Relaxed structures from a DFT study of AlH2(acac) adsorbed on Al-terminated RuAl(100)

They can include metastable forms and reference structures, such as a clean host or a free molecule. Learned potentials proposed many of the starting structures, and made any amorphous part.

A slab (Al49C5H9O2Ru36), relaxed in rev-vdW-DF2 with the first 48 atoms held:
101
Lattice="10.7907 0 0 -4.1503 9.9606 0 0 0 27.5" pbc="T T F"
Al 0 0 6
Al 4.15 0.83 6
Al 8.3 1.66 6
Al 1.66 2.49 6
Al 5.81 3.32 6
Al -0.83 4.15 6
Al 3.32 4.98 6
Al 7.471 5.81 6
Al 0.83 6.64 6
Al 4.98 7.471 6
Al -1.66 8.3 6
Al 2.49 9.131 6
Ru 2.075 0.415 7.496
Ru 6.225 1.245 7.496
Ru -0.415 2.075 7.496
Ru 3.735 2.905 7.496
Ru 7.886 3.735 7.496
Ru 1.245 4.565 7.496
Ru 5.395 5.395 7.496
Ru -1.245 6.225 7.496
Ru 2.905 7.056 7.496
Ru 7.055 7.886 7.496
Ru 0.415 8.716 7.496
Ru 4.565 9.546 7.496
Al 0 0 8.993
Al 4.15 0.83 8.993
Al 8.3 1.66 8.993
Al 1.66 2.49 8.993
Al 5.81 3.32 8.993
Al -0.83 4.15 8.993
Al 3.32 4.98 8.993
Al 7.471 5.81 8.993
Al 0.83 6.64 8.993
Al 4.98 7.471 8.993
Al -1.66 8.3 8.993
Al 2.49 9.131 8.993
Ru 2.075 0.415 10.489
Ru 6.225 1.245 10.489
Ru -0.415 2.075 10.489
Ru 3.735 2.905 10.489
Ru 7.886 3.735 10.489
Ru 1.245 4.565 10.489
Ru 5.395 5.395 10.489
Ru -1.245 6.225 10.489
Ru 2.905 7.056 10.489
Ru 7.055 7.886 10.489
Ru 0.415 8.716 10.489
Ru 4.565 9.546 10.489
Al 0.826 6.648 11.949
Al 4.134 0.849 11.986
Al 8.268 1.679 11.978
Al 1.69 2.479 11.99
Al 5.811 3.329 12.024
Al -0.862 4.162 11.976
Al 3.361 4.965 11.975
Al 7.465 5.782 12.004
Al 4.994 7.448 11.968
Al -1.675 8.328 11.976
Al 2.486 9.139 11.956
Al -4.128 9.936 11.97
Ru -0.425 2.067 13.417
Ru 6.211 1.256 13.517
Ru 1.275 4.565 13.453
Ru -1.253 6.246 13.489
Ru 2.906 7.055 13.498
Ru 7.059 7.877 13.544
Ru 0.406 8.723 13.493
Ru 4.569 9.522 13.487
Ru 2.057 0.46 13.601
Ru 3.7 2.9 13.623
Ru 5.426 5.377 13.572
Ru 7.903 3.718 13.701
Al 0.822 6.632 14.744
Al 10.76 0.026 14.801
Al 4.163 0.82 14.829
Al 8.316 1.533 14.828
Al -0.704 4.199 14.776
Al 3.321 4.998 14.798
Al 4.98 7.455 14.789
Al -1.655 8.308 14.794
Al 2.479 9.137 14.756
Al 7.503 5.859 14.943
Al 1.486 2.554 15.029
Al 5.775 3.295 14.975
Al 8.084 3.663 16.389
O -0.812 3.915 16.601
O 8.354 1.819 16.724
H 6.336 3.394 16.694
H 7.725 5.348 16.707
C 0.339 3.009 16.926
C 9.409 1.193 17.401
H 1.62 4.69 17.414
H 4.35 9.201 17.385
C -0.139 1.737 17.473
C 1.225 3.778 17.894
H 0.602 1.162 18.038
C 4.825 9.902 18.094
H 2.085 3.161 18.201
H 5.675 9.397 18.572
H 0.67 4.085 18.799
H 8.221 0.176 18.864

A slab (Al49C5H9O2Ru36), relaxed in rev-vdW-DF2 with the first 48 atoms held:
101
Lattice="10.7907 0 0 -4.1503 9.9606 0 0 0 27.5" pbc="T T F"
Al 0 0 6
Al 4.15 0.83 6
Al 8.3 1.66 6
Al 1.66 2.49 6
Al 5.81 3.32 6
Al -0.83 4.15 6
Al 3.32 4.98 6
Al 7.471 5.81 6
Al 0.83 6.64 6
Al 4.98 7.471 6
Al -1.66 8.3 6
Al 2.49 9.131 6
Ru 2.075 0.415 7.496
Ru 6.225 1.245 7.496
Ru -0.415 2.075 7.496
Ru 3.735 2.905 7.496
Ru 7.886 3.735 7.496
Ru 1.245 4.565 7.496
Ru 5.395 5.395 7.496
Ru -1.245 6.225 7.496
Ru 2.905 7.056 7.496
Ru 7.055 7.886 7.496
Ru 0.415 8.716 7.496
Ru 4.565 9.546 7.496
Al 0 0 8.993
Al 4.15 0.83 8.993
Al 8.3 1.66 8.993
Al 1.66 2.49 8.993
Al 5.81 3.32 8.993
Al -0.83 4.15 8.993
Al 3.32 4.98 8.993
Al 7.471 5.81 8.993
Al 0.83 6.64 8.993
Al 4.98 7.471 8.993
Al -1.66 8.3 8.993
Al 2.49 9.131 8.993
Ru 2.075 0.415 10.489
Ru 6.225 1.245 10.489
Ru -0.415 2.075 10.489
Ru 3.735 2.905 10.489
Ru 7.886 3.735 10.489
Ru 1.245 4.565 10.489
Ru 5.395 5.395 10.489
Ru -1.245 6.225 10.489
Ru 2.905 7.056 10.489
Ru 7.055 7.886 10.489
Ru 0.415 8.716 10.489
Ru 4.565 9.546 10.489
Al -0.839 4.151 11.949
Al 4.143 0.826 12.024
Al 8.291 1.661 11.956
Al 1.69 2.458 11.975
Al 5.787 3.328 11.986
Al 3.342 4.957 11.99
Al 7.439 5.814 11.976
Al 0.807 6.666 11.975
Al 5.012 7.459 11.97
Al -1.637 8.317 12.004
Al 2.46 9.153 11.978
Al -4.124 9.956 11.968
Ru 2.909 7.067 13.416
Ru 6.21 1.254 13.517
Ru -0.415 2.075 13.498
Ru 7.875 3.74 13.493
Ru 1.256 4.537 13.452
Ru -1.268 6.225 13.489
Ru 7.065 7.886 13.544
Ru 4.589 9.551 13.487
Ru 2.104 0.394 13.572
Ru 3.727 2.939 13.622
Ru 5.347 5.394 13.602
Ru 0.438 8.706 13.701
Al -0.825 4.161 14.744
Al 0.014 0.006 14.789
Al 8.29 1.668 14.756
Al 1.644 2.483 14.798
Al 5.824 3.312 14.829
Al 7.465 5.803 14.795
Al 0.833 6.505 14.776
Al 4.944 7.488 14.802
Al 2.613 9.165 14.828
Al -1.693 8.252 14.943
Al 4.16 0.872 14.975
Al 3.194 5.116 15.028
Al 0.558 8.559 16.39
O 1.055 6.714 16.601
H 4.285 0.317 16.693
H -1.135 8.242 16.706
O 2.365 9.018 16.725
C 2.332 5.998 16.926
H 1.269 4.172 17.417
C 3.349 8.284 17.399
H 4.801 9.874 17.381
C 3.323 6.928 17.472
C 1.962 4.885 17.894
H 4.139 6.464 18.037
C 4.339 9.164 18.091
H 2.861 4.327 18.2
H 5.134 8.574 18.566
H 1.469 5.281 18.8
H 3.834 9.769 18.863

A slab (Al49C5H9O2Ru36), relaxed in rev-vdW-DF2 with the first 48 atoms held:
101
Lattice="10.7907 0 0 -4.1503 9.9606 0 0 0 27.5" pbc="T T F"
Al 0 0 6
Al 4.15 0.83 6
Al 8.3 1.66 6
Al 1.66 2.49 6
Al 5.81 3.32 6
Al -0.83 4.15 6
Al 3.32 4.98 6
Al 7.471 5.81 6
Al 0.83 6.64 6
Al 4.98 7.471 6
Al -1.66 8.3 6
Al 2.49 9.131 6
Ru 2.075 0.415 7.496
Ru 6.225 1.245 7.496
Ru -0.415 2.075 7.496
Ru 3.735 2.905 7.496
Ru 7.886 3.735 7.496
Ru 1.245 4.565 7.496
Ru 5.395 5.395 7.496
Ru -1.245 6.225 7.496
Ru 2.905 7.056 7.496
Ru 7.055 7.886 7.496
Ru 0.415 8.716 7.496
Ru 4.565 9.546 7.496
Al 0 0 8.993
Al 4.15 0.83 8.993
Al 8.3 1.66 8.993
Al 1.66 2.49 8.993
Al 5.81 3.32 8.993
Al -0.83 4.15 8.993
Al 3.32 4.98 8.993
Al 7.471 5.81 8.993
Al 0.83 6.64 8.993
Al 4.98 7.471 8.993
Al -1.66 8.3 8.993
Al 2.49 9.131 8.993
Ru 2.075 0.415 10.489
Ru 6.225 1.245 10.489
Ru -0.415 2.075 10.489
Ru 3.735 2.905 10.489
Ru 7.886 3.735 10.489
Ru 1.245 4.565 10.489
Ru 5.395 5.395 10.489
Ru -1.245 6.225 10.489
Ru 2.905 7.056 10.489
Ru 7.055 7.886 10.489
Ru 0.415 8.716 10.489
Ru 4.565 9.546 10.489
Al 4.16 0.835 11.973
Al 8.287 1.657 11.977
Al 1.681 2.493 11.973
Al 5.807 3.319 11.979
Al -0.841 4.173 11.973
Al 3.31 4.974 11.979
Al 7.467 5.822 11.983
Al 0.829 6.626 11.977
Al 4.986 7.478 11.979
Al -1.661 8.284 11.973
Al 2.502 9.135 11.977
Al 6.635 9.95 11.984
Ru -0.406 2.099 13.443
Ru 2.072 0.408 13.491
Ru 6.237 1.246 13.545
Ru 7.893 3.74 13.536
Ru 1.218 4.524 13.544
Ru 5.378 5.4 13.53
Ru 2.906 7.049 13.528
Ru 0.428 8.707 13.516
Ru 3.719 2.903 13.552
Ru -1.242 6.209 13.551
Ru 7.051 7.917 13.56
Ru 4.588 9.563 13.556
Al 4.137 0.819 14.78
Al 8.356 1.684 14.829
Al 5.807 3.323 14.787
Al 3.281 4.966 14.815
Al 7.462 5.822 14.787
Al 0.833 6.614 14.791
Al 4.979 7.484 14.81
Al -1.652 8.309 14.785
Al 2.509 9.132 14.799
Al 0.019 0.092 14.945
Al 1.641 2.421 14.906
Al -0.843 4.12 14.937
O 1.255 2.096 16.734
O -0.821 3.778 16.848
C 0.298 0.957 16.901
C 9.189 2.659 17.235
C 9.762 1.416 17.319
H 7.331 3.745 17.301
H 1.867 4.756 17.312
H -2.273 9.543 17.45
Al 0.836 3.59 17.721
H 9.127 0.637 17.755
C 7.914 3.043 17.918
C -3.221 9.925 17.866
H 6.902 9.064 18.027
H 7.295 2.162 18.138
H 1.149 0.426 18.844
H 8.149 3.557 18.867
H 0.543 3.278 19.254

A slab (Al49C5H9O2Ru36), relaxed in rev-vdW-DF2 with the first 48 atoms held:
101
Lattice="10.7907 0 0 -4.1503 9.9606 0 0 0 27.5" pbc="T T F"
Al 0 0 6
Al 4.15 0.83 6
Al 8.3 1.66 6
Al 1.66 2.49 6
Al 5.81 3.32 6
Al -0.83 4.15 6
Al 3.32 4.98 6
Al 7.471 5.81 6
Al 0.83 6.64 6
Al 4.98 7.471 6
Al -1.66 8.3 6
Al 2.49 9.131 6
Ru 2.075 0.415 7.496
Ru 6.225 1.245 7.496
Ru -0.415 2.075 7.496
Ru 3.735 2.905 7.496
Ru 7.886 3.735 7.496
Ru 1.245 4.565 7.496
Ru 5.395 5.395 7.496
Ru -1.245 6.225 7.496
Ru 2.905 7.056 7.496
Ru 7.055 7.886 7.496
Ru 0.415 8.716 7.496
Ru 4.565 9.546 7.496
Al 0 0 8.993
Al 4.15 0.83 8.993
Al 8.3 1.66 8.993
Al 1.66 2.49 8.993
Al 5.81 3.32 8.993
Al -0.83 4.15 8.993
Al 3.32 4.98 8.993
Al 7.471 5.81 8.993
Al 0.83 6.64 8.993
Al 4.98 7.471 8.993
Al -1.66 8.3 8.993
Al 2.49 9.131 8.993
Ru 2.075 0.415 10.489
Ru 6.225 1.245 10.489
Ru -0.415 2.075 10.489
Ru 3.735 2.905 10.489
Ru 7.886 3.735 10.489
Ru 1.245 4.565 10.489
Ru 5.395 5.395 10.489
Ru -1.245 6.225 10.489
Ru 2.905 7.056 10.489
Ru 7.055 7.886 10.489
Ru 0.415 8.716 10.489
Ru 4.565 9.546 10.489
Al 3.324 4.973 11.949
Al 4.167 0.811 11.986
Al 8.278 1.684 11.971
Al 1.665 2.482 11.956
Al 5.825 3.293 11.976
Al -0.844 4.172 11.968
Al 7.476 5.838 12.004
Al 0.789 6.656 11.976
Al 5.013 7.459 11.976
Al -1.66 8.292 12.024
Al 2.46 9.142 11.99
Al -4.118 9.941 11.978
Ru 4.576 9.554 13.417
Ru 2.09 0.404 13.518
Ru -0.418 2.099 13.487
Ru 3.744 2.898 13.493
Ru 7.882 3.744 13.544
Ru 1.245 4.566 13.498
Ru 5.404 5.375 13.489
Ru 2.875 7.055 13.453
Ru 6.243 1.2 13.602
Ru -1.275 6.243 13.572
Ru 0.451 8.721 13.623
Ru 7.039 7.903 13.702
Al 3.328 4.989 14.744
Al -0.015 0.126 14.829
Al 4.137 0.84 14.829
Al 8.331 1.634 14.801
Al 1.672 2.484 14.756
Al 5.806 3.313 14.794
Al -0.829 4.166 14.789
Al 0.83 6.623 14.798
Al 4.855 7.421 14.777
Al 7.439 5.761 14.942
Al -1.624 8.325 14.974
Al 2.666 9.068 15.031
Al 6.859 7.955 16.39
O 4.964 7.705 16.601
H 7.217 6.27 16.706
H -2.183 8.225 16.693
O 6.589 9.799 16.726
C 3.813 8.61 16.929
C 9.686 0.463 17.406
H -0.189 2.411 17.392
H 2.535 6.927 17.416
C 4.294 9.881 17.479
C 2.928 7.84 17.895
H 7.704 0.494 18.046
C -0.668 1.712 18.101
H 2.067 8.455 18.203
H 9.275 2.22 18.579
H 3.482 7.532 18.801
H 0.085 1.474 18.872
